Relaxed crystal structures

AuBi (P63/mmc), relaxed in r2SCAN:
{"group": "P6_3/mmc", "cell": {"a": 4.605, "c": 5.586}, "sites": [["Au", "2a", 0, 0, 0], ["Bi", "2c", "1/3", "2/3", 0.25]]}

NaAu2Bi (Fm-3m), relaxed in r2SCAN:
{"group": "Fm-3m", "cell": {"a": 7.024}, "sites": [["Na", "4b", 0.5, 0.5, 0.5], ["Au", "8c", 0.25, 0.25, 0.25], ["Bi", "4a", 0, 0, 0]]}

AuSnBi (F-43m), relaxed in r2SCAN:
{"group": "F-43m", "cell": {"a": 6.885}, "sites": [["Sn", "4b", 0.5, 0.5, 0.5], ["Au", "4c", 0.25, 0.25, 0.25], ["Bi", "4a", 0, 0, 0]]}

AuPbBi (F-43m), relaxed in PBEsol:
{"group": "F-43m", "cell": {"a": 6.935}, "sites": [["Pb", "4b", 0.5, 0.5, 0.5], ["Au", "4c", 0.25, 0.25, 0.25], ["Bi", "4a", 0, 0, 0]]}

Au3Bi (Pm-3n), relaxed in r2SCAN:
{"group": "Pm-3n", "cell": {"a": 5.509}, "sites": [["Bi", "2a", 0, 0, 0], ["Au", "6c", 0.25, 0, 0.5]]}

AgAu3Bi2 (R-3m), relaxed in r2SCAN:
{"group": "R-3m", "cell": {"a": 5.638, "c": 14.102}, "sites": [["Ag", "3a", 0, 0, 0], ["Au", "9d", 0.5, 0, 0.5], ["Bi", "6c", 0, 0, 0.3765]]}

Au3HgBi2 (R-3m), relaxed in r2SCAN:
{"group": "R-3m", "cell": {"a": 5.723, "c": 14.166}, "sites": [["Hg", "3a", 0, 0, 0], ["Au", "9d", 0.5, 0, 0.5], ["Bi", "6c", 0, 0, 0.3758]]}

LiAu3Bi2 (R-3m), relaxed in r2SCAN:
{"group": "R-3m", "cell": {"a": 5.572, "c": 14.11}, "sites": [["Li", "3a", 0, 0, 0], ["Au", "9d", 0.5, 0, 0.5], ["Bi", "6c", 0, 0, 0.3776]]}
